Relaxed surfaces of ZnSnP2 (P-4m2)

Miller indices refer to the conventional cell with roughly a = 4.0 Å, c = 5.7 Å. A slab's termination, or an adsorbate's site, needn't be the most stable one. Unless it was free, the lattice is the bulk crystal's, which may come from another functional.

A (001) slab (12 P, 6 Sn and 6 Zn atoms), relaxed in r2SCAN+rVV10:
24
Lattice="5.6411 0 0 0 5.6411 0 0 0 31.1281" pbc="T T F"
Zn 0 0 8.142
P 1.564 1.564 8.344
P 4.078 4.078 8.344
Sn 2.821 0 9.938
Sn 0 2.821 9.938
P 4.235 1.406 11.485
P 1.406 4.235 11.485
Zn 2.821 2.821 12.748
Zn 0 0 12.761
P 1.412 1.412 14.027
P 4.229 4.229 14.027
Sn 2.821 0 15.564
Sn 0 2.821 15.564
P 4.233 1.408 17.101
P 1.408 4.233 17.101
Zn 0 0 18.38
Zn 2.821 2.821 18.367
P 1.415 1.415 19.643
P 4.226 4.226 19.643
Sn 2.821 0 21.19
Sn 0 2.821 21.19
P 4.384 1.257 22.784
P 1.257 4.384 22.784
Zn 2.821 2.821 22.986

A (311) slab (18 P, 9 Sn and 9 Zn atoms), relaxed in r2SCAN+rVV10 with the first 14 atoms held:
36
Lattice="6.8885 0 0 0.0409 10.54 0 0 0 25.0779" pbc="T T F"
Sn 5.754 5.274 10.554
P 6.811 9.863 10.832
Zn 4.62 9.039 11.169
P 5.852 2.946 11.506
Sn 3.444 2.264 11.784
P 4.501 6.853 12.063
Zn 2.31 6.029 12.4
P 3.583 10.476 12.736
Sn 1.175 9.794 13.015
P 2.191 3.843 13.294
Zn 6.888 3.019 13.63
P 1.273 7.465 13.967
Sn 5.754 6.784 14.246
P 6.77 0.833 14.524
P 6.6 9.052 7.198
P 6.153 0.655 7.588
Zn 4.941 7.545 7.995
P 4.846 5.24 8.22
Sn 3.866 0.704 8.505
Zn 2.781 4.678 9.044
P 3.427 8.905 9.088
Sn 1.015 8.315 9.252
P 2.25 2.381 9.508
Zn 0.017 1.458 9.87
P 1.266 5.996 10.247
Zn 4.559 0.021 14.914
P 5.758 4.412 15.155
Sn 3.317 3.764 15.577
P 4.556 8.37 15.817
Zn 2.377 7.409 16.15
Sn 1.441 0.402 16.43
P 3.632 1.477 16.614
Zn 0.303 5.006 16.822
P 2.45 5.32 17.323
Sn 6.247 7.565 17.561
P 1.399 8.98 17.864

A (112) slab (14 P, 7 Sn and 7 Zn atoms), relaxed in r2SCAN+rVV10:
28
Lattice="5.6411 0 0 0 7.96 0 0 0 26.408" pbc="T T F"
P 1.303 4.073 7.012
P 1.354 7.925 7.029
Zn 2.492 5.958 7.647
Sn 2.511 2.083 7.661
Zn 0.139 3.973 9.11
P 4.301 5.837 9.108
Sn 0.049 7.93 9.188
P 4.338 2.092 9.352
P 1.468 3.877 11.103
Zn 2.874 1.975 11.24
Sn 2.907 5.94 11.22
P 1.477 0.058 11.288
P 4.312 1.858 13.106
Sn 0.079 3.945 13.204
Zn 0.093 7.925 13.204
P 4.312 6.031 13.302
P 1.477 7.831 15.12
Sn 2.907 1.949 15.188
Zn 2.874 5.914 15.168
P 1.468 4.013 15.305
P 4.338 5.798 17.056
Sn 0.049 7.92 17.22
P 4.301 2.052 17.3
Zn 0.139 3.916 17.298
Sn 2.511 5.806 18.747
Zn 2.492 1.931 18.761
P 1.303 3.817 19.396
P 1.354 7.925 19.379

A (214) slab (20 P, 10 Sn and 10 Zn atoms), relaxed in r2SCAN+rVV10 with the first 14 atoms held:
40
Lattice="8.9193 0 0 3.5677 9.0804 0 0 0 25.4171" pbc="T T F"
P 8.919 2.718 10.897
Sn 8.027 0.366 11.001
Zn 3.568 5.607 11.553
P 4.46 7.795 11.657
P 5.352 4.12 12
Sn 4.46 1.768 12.105
Zn 8.919 7.009 12.656
P 6.244 0.116 12.761
P 10.703 5.522 13.104
Sn 9.811 3.169 13.208
Zn 5.352 8.411 13.76
P 2.676 1.518 13.864
P 7.135 6.923 14.207
Sn 6.244 4.571 14.311
P 5.609 7.505 7.514
Zn 3.643 8.466 7.901
P 6.599 3.675 8.077
Sn 4.767 5.224 8.192
Sn 9.502 6.504 8.286
Zn 5.611 1.723 8.656
P 10.568 8.925 8.732
P 2.598 5.119 9.366
P 3.598 1.291 9.731
Zn 1.996 2.937 9.766
Sn 6.322 7.979 9.95
Zn 7.135 4.246 10.407
P 8.146 6.377 10.511
P 7.969 2.842 14.934
Zn 6.861 0.702 14.992
P 3.371 8.313 15.105
Sn 2.671 5.94 15.479
Zn 3.464 1.508 16.174
P 4.801 4.816 16.453
Sn 8.097 7.206 16.498
Zn 9.382 3.378 16.732
P 5.397 0.461 16.783
Sn 4.739 8.654 17.107
P 9.898 5.601 17.299
P 5.792 6.401 17.679
P 1.794 1.81 17.831

A (211) slab (14 P, 7 Sn and 7 Zn atoms), relaxed in r2SCAN+rVV10 with the first 12 atoms held:
28
Lattice="6.8885 0 0 -2.2689 7.6298 0 0 0 24.9462" pbc="T T F"
P 6.77 0.072 10.54
P -1.036 3.756 10.621
Sn 3.444 3.128 11.006
Zn 2.31 6.943 11.006
P 2.191 4.929 12.24
P 3.542 0.983 12.321
Sn 1.134 0.356 12.706
Zn 0 4.171 12.706
P -0.118 2.157 13.941
P -1.036 5.841 14.021
Zn 4.579 1.398 14.406
Sn 3.444 5.213 14.406
P 4.366 6.328 7.019
P 6.152 0.864 7.101
Sn 3.858 0.989 7.977
Zn 2.671 5.039 7.955
P 2.285 2.844 8.701
P 1.117 6.418 8.967
Zn 0.008 2.018 9.25
Sn -1.319 5.891 9.252
P 3.441 3.03 15.66
P 2.241 7.037 15.674
Sn 1.002 2.448 16.231
Zn 0.058 6.177 16.216
Zn 4.875 3.896 17.212
P 1.363 0.365 17.546
Sn 3.988 6.552 17.551
P 0.136 4.276 17.661

A (203) slab (32 P, 16 Sn and 16 Zn atoms), relaxed in r2SCAN+rVV10 with the first 24 atoms held:
64
Lattice="7.9777 0 0 0 16.4121 0 0 0 24.9551" pbc="T T F"
Zn 0 0.935 10.552
Zn 3.989 0.935 10.552
P 0 15.023 10.99
P 3.989 15.023 10.99
Sn 1.994 4.311 11.235
Sn 5.983 4.311 11.235
P 1.994 1.805 11.479
P 5.983 1.805 11.479
Zn 0 7.687 11.917
Zn 3.989 7.687 11.917
P 0 5.363 12.355
P 3.989 5.363 12.355
Sn 1.994 11.063 12.6
Sn 5.983 11.063 12.6
P 1.994 8.557 12.844
P 5.983 8.557 12.844
Zn 0 14.439 13.282
Zn 3.989 14.439 13.282
P 0 12.115 13.72
P 3.989 12.115 13.72
Sn 1.994 1.403 13.965
Sn 5.983 1.403 13.965
P 1.994 15.309 14.209
P 5.983 15.309 14.209
Sn 6.101 0.396 6.595
P 6.907 14.337 7.345
P 1.125 14.378 7.382
Sn 1.839 0.365 7.788
Sn 2.007 7.385 8.121
Sn 5.957 7.371 8.128
P 4.092 1.3 8.162
P 7.765 1.592 8.21
Zn 3.975 3.63 8.308
Zn 0.009 3.875 8.34
P 2.041 4.831 8.738
P 5.93 4.823 8.735
P 3.984 8.133 9.58
P 7.969 8.091 9.566
Zn 4.006 10.411 9.645
Zn 7.949 10.378 9.629
Sn 6.051 14.051 9.774
Sn 1.943 13.972 9.865
P 1.984 11.468 10.048
P 5.984 11.53 10.062
Zn 3.99 4.982 14.721
Zn 7.974 4.98 14.723
P -0.001 2.531 15.069
P 3.989 2.532 15.072
Sn 1.993 8.135 15.396
Sn 5.984 8.135 15.396
P 1.993 5.659 15.576
P 5.982 5.659 15.587
Zn 0.008 11.352 16.019
Zn 3.978 11.351 16.019
P 0 9.079 16.598
P 3.988 9.077 16.597
Zn 0 1.004 16.721
Zn 3.988 1.004 16.725
Sn 2.001 14.624 16.685
Sn 5.978 14.635 16.685
P 1.994 12.17 16.935
P 5.981 12.177 16.886
P 0.002 15.606 17.982
P 3.988 15.609 17.994

A (110) slab (24 P, 12 Sn and 12 Zn atoms), relaxed in r2SCAN+rVV10:
48
Lattice="5.6411 0 0 0 11.2321 0 0 0 31.2032" pbc="T T F"
P 4.879 7.612 7.13
P 0.762 9.236 7.13
Sn 2.821 2.808 8.261
Sn 2.821 8.424 8.49
Zn 5.362 6.081 8.81
Zn 0.279 10.767 8.81
P 1.436 1.307 9.836
P 4.205 4.309 9.836
P 1.532 6.854 10.041
P 4.109 9.994 10.041
Sn 0 2.808 11.311
Zn 2.752 0.072 11.419
Zn 2.889 5.544 11.419
Sn 0 8.424 11.351
P 4.22 1.311 12.768
P 1.421 4.305 12.768
P 4.267 6.879 12.794
P 1.374 9.969 12.794
Zn 5.608 0.013 14.188
Sn 2.821 2.808 14.222
Zn 0.033 5.603 14.188
Sn 2.821 8.424 14.167
P 1.388 1.264 15.606
P 4.253 4.352 15.606
P 1.433 6.88 15.597
P 4.208 9.968 15.597
Sn 0 2.808 17.036
Zn 2.853 5.629 17.015
Sn 0 8.424 16.981
Zn 2.788 11.219 17.015
P 4.194 1.263 18.409
P 1.447 4.353 18.409
P 4.242 6.928 18.435
P 1.399 9.921 18.435
Zn 0.069 5.688 19.784
Zn 5.572 11.16 19.784
Sn 2.821 2.808 19.852
Sn 2.821 8.424 19.893
P 1.289 1.238 21.162
P 4.352 4.378 21.162
P 1.385 6.923 21.367
P 4.256 9.925 21.367
Zn 3.1 0.465 22.393
Zn 2.541 5.151 22.393
Sn 0 2.808 22.713
Sn 0 8.424 22.942
P 3.583 1.996 24.073
P 2.058 3.62 24.073

A (312) slab (18 P, 9 Sn and 9 Zn atoms), relaxed in r2SCAN+rVV10 with the first 12 atoms held:
36
Lattice="7.96 0 0 -0.0354 9.7561 0 0 0 23.5938" pbc="T T F"
P 0.103 0.899 10.592
Zn 0 3.262 10.646
Sn 3.98 3.262 10.646
P 3.895 0.746 10.701
P 6.064 4.154 11.742
Sn 1.981 6.516 11.797
Zn 5.961 6.516 11.797
P 1.896 4 11.851
Sn 0.018 0.014 12.948
Zn 3.998 0.014 12.948
P 4.065 7.408 12.893
P 7.857 7.255 13.002
P 6.779 0.776 7.108
P 1.03 0.625 7.186
Sn 1.764 2.92 7.71
Zn 6.112 2.917 7.716
Sn 0.017 6.796 7.86
P 4.043 3.996 8.167
P 7.821 4.281 8.463
Zn 3.995 6.325 8.793
P 2.027 7.372 9.399
Sn 6.014 0.008 9.457
P 6.004 7.235 9.503
Zn 1.923 9.739 9.488
P 2.108 0.836 14.116
P 5.888 0.849 14.1
Zn 2.108 3.225 14.149
Sn 5.978 3.403 14.183
P 0.193 4.226 15.052
Sn 4.027 6.495 15.289
Zn 7.935 6.515 15.346
P 3.931 3.966 15.466
Zn 6.254 9.246 15.873
Sn 1.149 9.382 16.197
P 1.971 7.11 16.619
P 6.04 7.174 16.646

A (203) slab (32 P, 16 Sn and 16 Zn atoms), relaxed in r2SCAN+rVV10 with the first 22 atoms held:
64
Lattice="7.9777 0 0 0 16.4121 0 0 0 25.1995" pbc="T T F"
P 0 15.023 10.99
P 3.989 15.023 10.99
Sn 1.994 4.311 11.235
Sn 5.983 4.311 11.235
P 1.994 1.805 11.479
P 5.983 1.805 11.479
Zn 0 7.687 11.917
Zn 3.989 7.687 11.917
P 0 5.363 12.355
P 3.989 5.363 12.355
Sn 1.994 11.063 12.6
Sn 5.983 11.063 12.6
P 1.994 8.557 12.844
P 5.983 8.557 12.844
Zn 0 14.439 13.282
Zn 3.989 14.439 13.282
P 0 12.115 13.72
P 3.989 12.115 13.72
Sn 1.994 1.403 13.965
Sn 5.983 1.403 13.965
P 1.994 15.309 14.209
P 5.983 15.309 14.209
P 1.994 14.082 7.325
Sn 1.994 0.048 7.606
P 5.983 16.341 7.618
Sn 1.994 7.277 8.113
Sn 5.983 7.351 8.145
P 4.233 1.215 8.245
P 7.733 1.215 8.245
Zn 4.055 3.564 8.355
Zn 7.911 3.564 8.355
P 1.994 4.585 8.708
P 5.983 4.759 8.735
P 0.01 8.122 9.572
P 3.979 8.122 9.572
Zn 4.028 10.427 9.608
Zn 7.938 10.427 9.608
Sn 5.983 14.279 9.654
Sn 1.994 13.982 9.817
P 5.983 11.639 9.981
P 1.994 11.467 10.079
Zn 0.013 0.906 10.629
Zn 3.976 0.906 10.629
Zn 0.031 5.047 14.778
Zn 3.958 5.047 14.778
P 3.995 2.564 15.056
P 7.971 2.564 15.056
Sn 5.983 8.238 15.198
Sn 1.994 8.006 15.446
P 5.983 5.8 15.766
P 1.994 5.594 15.861
Zn 4.06 11.466 16.092
Zn 7.906 11.466 16.092
P 4.072 9.079 16.59
P 7.894 9.079 16.59
Zn 0.01 1.046 16.712
Zn 3.978 1.046 16.712
Sn 1.994 14.673 16.705
Sn 5.983 14.68 16.71
P 1.994 12.211 16.87
P 5.983 12.257 17.109
Sn 5.983 7.393 18.017
P 0.009 15.668 17.999
P 3.98 15.668 17.999

A (311) slab (18 P, 9 Sn and 9 Zn atoms), relaxed in r2SCAN+rVV10 with the first 14 atoms held:
36
Lattice="6.8885 0 0 0.0409 10.54 0 0 0 25.0197" pbc="T T F"
Zn 2.31 6.029 10.495
P 3.583 10.476 10.832
Sn 1.175 9.794 11.111
P 2.191 3.843 11.389
Zn 6.888 3.019 11.726
P 1.273 7.465 12.063
Sn 5.754 6.784 12.341
P 6.77 0.833 12.62
Zn 4.579 0.009 12.957
P 5.852 4.455 13.294
Sn 3.444 3.774 13.572
P 4.501 8.363 13.851
Zn 2.31 7.539 14.188
P 3.542 1.445 14.524
P 3.301 9.988 7.154
P 2.524 1.516 7.457
Sn 1.493 8.452 7.881
P 1.466 5.958 8.131
Zn 0.406 1.46 8.399
Sn 6.05 5.379 8.856
P 6.657 9.853 8.948
Zn 4.43 9.11 9.164
P 5.88 2.977 9.488
Sn 3.397 2.217 9.794
P 4.481 6.894 10.038
Sn 1.083 0.904 14.866
P 2.275 5.358 15.136
Zn 0.068 4.498 15.521
P 1.109 9.004 15.597
Sn 5.63 8.216 16.171
Zn 4.9 1.23 16.464
P 0.028 2.366 16.519
Sn 3.963 4.444 16.989
Zn 2.704 9.386 17.109
P 5.951 5.963 17.151
P 4.723 9.875 17.835

A (210) slab (28 P, 14 Sn and 14 Zn atoms), relaxed in r2SCAN+rVV10:
56
Lattice="8.9193 0 0 0 11.2321 0 0 0 26.767" pbc="T T F"
P 5.887 10.512 7.269
Sn 1.299 7.744 7.573
P 7.492 0.729 7.758
P 7.923 6.885 7.877
Zn 3.905 10.94 8.428
P 1.653 4.126 8.605
Zn 3.099 5.831 8.588
P 1.792 9.975 8.824
Sn 6.433 8.613 8.881
Sn 6.433 2.37 9.25
Zn 8.862 0.004 9.728
Zn 0.071 5.596 9.651
P 4.551 7.099 9.804
P 4.307 1.376 9.977
Sn 2.524 3.024 10.642
P 7.151 4.36 10.622
Sn 2.674 8.545 10.75
P 7.196 9.98 10.831
P 0.844 1.341 11.509
Zn 5.346 5.653 11.533
P 0.913 6.911 11.564
Zn 5.383 0.018 11.654
Sn 8.018 2.852 12.497
P 3.553 4.419 12.464
P 3.553 10.059 12.544
Sn 8.085 8.434 12.553
P 6.24 6.922 13.343
Zn 1.728 0.125 13.356
P 6.247 1.306 13.424
Zn 1.839 5.741 13.411
Sn 4.402 2.818 14.214
P 0.015 4.443 14.223
Sn 4.469 8.468 14.27
P 0.015 10.035 14.303
Zn 7.104 5.635 15.113
Zn 7.142 0.037 15.234
P 2.655 1.295 15.203
P 2.724 6.957 15.258
P 5.291 4.364 15.936
Sn 0.893 2.929 16.017
Sn 1.043 8.641 16.125
P 5.336 9.976 16.145
P 8.18 6.992 16.79
P 7.936 1.483 16.963
Zn 3.625 5.62 17.039
Zn 3.496 11.212 17.116
Sn 6.054 7.986 17.517
Sn 6.054 2.997 17.886
P 1.776 4.359 17.943
Zn 0.469 0.215 18.179
P 1.915 9.742 18.162
Zn 8.582 5.324 18.339
P 4.564 1.269 18.89
P 4.995 6.345 19.009
Sn 2.268 2.128 19.194
P 6.6 4.896 19.498

A (212) slab (14 P, 7 Sn and 7 Zn atoms), relaxed in r2SCAN+rVV10 with the first 10 atoms held:
28
Lattice="6.8885 0 0 -2.3098 8.615 0 0 0 24.8912" pbc="T T F"
P 3.305 0.886 10.833
Zn -0.041 7.376 10.904
Sn 3.403 5.53 11.657
P 4.656 7.712 11.728
P 0.996 5.808 12.339
Zn -0.041 3.683 12.41
Sn 3.403 1.836 13.163
P 4.656 4.019 13.234
P 0.996 2.114 13.845
Zn 4.538 8.604 13.916
P 3.454 8.441 7.799
Sn 1.43 0.112 7.954
Sn 5.753 4.221 8.224
Zn 2.397 6.467 8.409
P 0.083 6.502 8.656
P 3.397 4.565 9.297
Zn 2.215 2.581 9.643
Sn 5.717 0.676 10.137
P -0.017 2.905 10.182
P 4.697 0.197 14.646
Sn 1.134 6.602 14.789
Zn 4.19 4.332 15.546
P -0.962 7.836 15.725
Sn 0.807 2.933 16.221
P 2.193 5.082 16.498
Zn 4.372 1.415 16.574
P 2.092 0.733 16.962
P 5.442 3.31 17.231

A (101) slab (10 P, 5 Sn and 5 Zn atoms), relaxed in r2SCAN+rVV10 with the first 4 atoms held:
20
Lattice="3.9888 0 0 0 6.8885 0 0 0 28.178" pbc="T T F"
Zn 0 2.269 13.644
Sn 1.994 5.713 13.644
P 1.994 3.305 14.38
P 0 0.078 14.534
Sn 1.994 3.538 6.81
Zn 0 6.843 7.687
P 1.994 1.133 7.841
P 0 4.576 8.035
Sn 1.994 1.161 10.371
Zn 0 4.584 10.406
P 1.994 5.634 11.12
P 0 2.395 11.287
Zn 0 0.003 16.902
Sn 1.994 3.427 16.91
P 1.994 1.028 17.586
P 0 4.705 17.834
Sn 1.994 1.003 20.131
Zn 0 4.227 20.254
P 1.994 5.39 20.458
P 0 2.088 21.208

A (201) slab (28 P, 14 Sn and 14 Zn atoms), relaxed in r2SCAN+rVV10 with the first 22 atoms held:
56
Lattice="7.9777 0 0 0 11.9193 0 0 0 27.436" pbc="T T F"
Sn 1.994 7.271 11.413
Sn 5.983 7.271 11.413
P 0 8.719 11.927
P 3.989 8.719 11.927
Zn 0 3.957 12.353
Zn 3.989 3.957 12.353
P 1.994 5.155 12.778
P 5.983 5.155 12.778
Sn 1.994 0.644 13.293
Sn 5.983 0.644 13.293
P 0 2.092 13.807
P 3.989 2.092 13.807
Zn 0 9.25 14.232
Zn 3.989 9.25 14.232
P 1.994 10.448 14.658
P 5.983 10.448 14.658
Sn 1.994 5.936 15.172
Sn 5.983 5.936 15.172
P 0 7.384 15.686
P 3.989 7.384 15.686
Zn 0 2.622 16.112
Zn 3.989 2.622 16.112
Sn 1.994 8.454 7.271
Sn 5.983 9.301 7.449
P 1.994 11.747 7.493
P 0.431 10.306 8.267
P 3.558 10.306 8.267
P 5.983 6.809 8.899
Sn 5.983 1.766 9.04
P 1.994 6.52 9.008
Zn 4.051 5.428 9.085
Zn 7.916 5.428 9.085
Sn 1.994 1.88 9.467
P 4.069 3.285 9.993
P 7.897 3.285 9.993
Zn 3.998 10.642 10.602
Zn 7.969 10.642 10.602
P 5.983 11.84 10.887
P 1.994 11.796 10.989
P 1.994 3.82 16.599
P 5.983 3.824 16.558
Sn 1.994 10.962 17.138
Sn 5.983 11.006 17.105
P 0.029 0.636 17.428
P 3.96 0.636 17.428
Zn 0.015 7.926 18.042
Zn 3.974 7.926 18.042
Sn 1.994 5.137 18.74
P 1.994 9.114 18.711
P 5.983 9.111 18.672
Sn 5.983 4.685 18.946
Zn 4.596 1.553 19.363
Zn 7.37 1.553 19.363
P 4.028 6.115 19.675
P 7.939 6.115 19.675
P 5.983 2.736 20.655

A (201) slab (28 P, 14 Sn and 14 Zn atoms), relaxed in r2SCAN+rVV10 with the first 22 atoms held:
56
Lattice="7.9777 0 0 0 11.9193 0 0 0 27.436" pbc="T T F"
Sn 1.994 7.271 11.413
Sn 5.983 7.271 11.413
P 0 8.719 11.927
P 3.989 8.719 11.927
Zn 0 3.957 12.353
Zn 3.989 3.957 12.353
P 1.994 5.155 12.778
P 5.983 5.155 12.778
Sn 1.994 0.644 13.293
Sn 5.983 0.644 13.293
P 0 2.092 13.807
P 3.989 2.092 13.807
Zn 0 9.25 14.232
Zn 3.989 9.25 14.232
P 1.994 10.448 14.658
P 5.983 10.448 14.658
Sn 1.994 5.936 15.172
Sn 5.983 5.936 15.172
P 0 7.384 15.686
P 3.989 7.384 15.686
Zn 0 2.622 16.112
Zn 3.989 2.622 16.112
Sn 1.994 8.473 7.281
Sn 5.983 9.277 7.337
P 1.994 11.736 7.488
P 0.402 10.317 8.253
P 3.587 10.317 8.253
P 5.983 6.816 8.901
P 1.994 6.527 9.007
Sn 5.983 1.783 9.092
Zn 4.057 5.442 9.082
Zn 7.91 5.442 9.082
Sn 1.994 1.864 9.457
P 4.057 3.294 9.989
P 7.909 3.294 9.989
Zn 0.002 10.635 10.586
Zn 3.987 10.635 10.586
P 5.983 11.823 10.892
P 1.994 11.795 10.994
P 1.994 3.818 16.595
P 5.983 3.821 16.556
Sn 1.994 10.96 17.133
Sn 5.983 11.005 17.102
P 0.03 0.633 17.432
P 3.959 0.633 17.432
Zn 3.991 7.929 18.053
Zn 7.975 7.929 18.053
P 1.994 9.052 18.633
P 5.983 9.076 18.623
Sn 1.994 5.129 18.741
Sn 5.983 4.681 18.945
Zn 4.597 1.55 19.366
Zn 7.37 1.55 19.366
P 4.028 6.102 19.677
P 7.939 6.102 19.677
P 5.983 2.731 20.658

A (221) slab (32 P, 16 Sn and 16 Zn atoms), relaxed in r2SCAN+rVV10 with the first 22 atoms held:
64
Lattice="5.6411 0 0 0 23.1616 0 0 0 25.2224" pbc="T T F"
P 4.231 11.096 10.869
P 1.41 22.677 10.869
Sn 2.821 6.797 11.243
Sn 0 18.377 11.243
P 4.231 2.497 11.618
P 1.41 14.077 11.618
Zn 0 9.52 11.927
Zn 2.821 21.101 11.927
P 1.41 4.963 12.237
P 4.231 16.543 12.237
Sn 0 0.663 12.611
Sn 2.821 12.243 12.611
P 4.231 7.944 12.985
P 1.41 19.524 12.985
Zn 2.821 3.386 13.295
Zn 0 14.967 13.295
P 1.41 10.409 13.605
P 4.231 21.99 13.605
Sn 0 6.11 13.979
Sn 2.821 17.69 13.979
P 1.41 1.81 14.353
P 4.231 13.39 14.353
Sn 0.576 0.956 6.778
P 2.294 22.088 7.325
P 4.973 9.78 8.048
P 3.99 0.029 8.132
Sn 0.476 7.368 8.141
Sn 2.948 19.359 8.067
P 0.871 11.164 8.241
Zn 2.7 4.534 8.566
P 3.989 14.575 8.632
P 1.181 2.878 8.701
Zn 5.573 16.121 8.72
Zn 2.856 10.175 9.195
P 4.331 5.813 9.447
Zn 5.447 21.888 9.441
P 1.545 17.472 9.473
Sn 5.511 13.009 9.835
Sn 2.804 1.366 9.912
P 1.432 8.564 10.229
P 4.179 20.129 10.215
Zn 5.626 4.063 10.506
Zn 2.882 15.652 10.477
Zn 2.805 8.843 14.716
Zn 0.062 20.416 14.746
P 4.252 4.342 14.994
P 1.359 15.939 15.008
Sn 5.624 11.54 15.31
Sn 2.69 23.059 15.387
P 4.366 18.596 15.749
P 1.51 7.093 15.775
Zn 2.627 14.18 15.782
Zn 0.036 2.731 16.028
P 4.002 10.028 16.521
Zn 2.753 19.947 16.502
P 1.168 21.493 16.591
Zn 5.52 8.372 16.657
P 3.692 1.742 16.981
Sn 3.297 5.538 17.081
P 1.169 12.877 17.09
P 2.152 3.126 17.175
Sn 0.127 16.709 17.155
P 5.114 13.98 17.897
Sn 3.396 11.95 18.444

A (214) slab (20 P, 10 Sn and 10 Zn atoms), relaxed in r2SCAN+rVV10 with the first 16 atoms held:
40
Lattice="8.9193 0 0 3.5677 9.0804 0 0 0 24.9698" pbc="T T F"
P 5.352 4.12 10.45
Sn 4.46 1.768 10.554
Zn 8.919 7.009 11.106
P 6.244 0.116 11.21
P 10.703 5.522 11.553
Sn 9.811 3.169 11.657
Zn 5.352 8.411 12.209
P 2.676 1.518 12.313
P 7.135 6.923 12.656
Sn 6.244 4.571 12.761
Zn 7.135 0.732 13.312
P 8.027 2.92 13.417
P 3.568 8.325 13.76
Sn 2.676 5.973 13.864
Zn 3.568 2.134 14.416
P 4.46 4.322 14.52
P 6.228 0.353 7.403
P 2.927 5.41 7.566
Sn 9.907 6.906 7.836
Sn 6.093 8.043 7.823
P 4.259 1.067 8.077
Zn 1.732 3.644 8.172
P 7.81 6.447 8.992
P 8.971 2.636 9.296
Zn 7.339 4.247 9.316
Sn 7.958 0.29 9.431
Zn 3.597 5.724 9.946
P 4.566 7.896 9.992
P 5.34 0.628 14.836
Sn 7.959 7.372 15.012
Zn 8.987 3.3 15.648
P 9.746 5.626 15.562
Sn 4.641 8.868 16.042
P 1.966 2.073 16.123
Zn 5.84 4.986 16.279
Sn 6.698 1.288 16.822
P 6.334 7.182 16.887
Zn 10.751 7.011 16.994
P 7.28 3.548 17.356
P 11.771 8.722 17.953
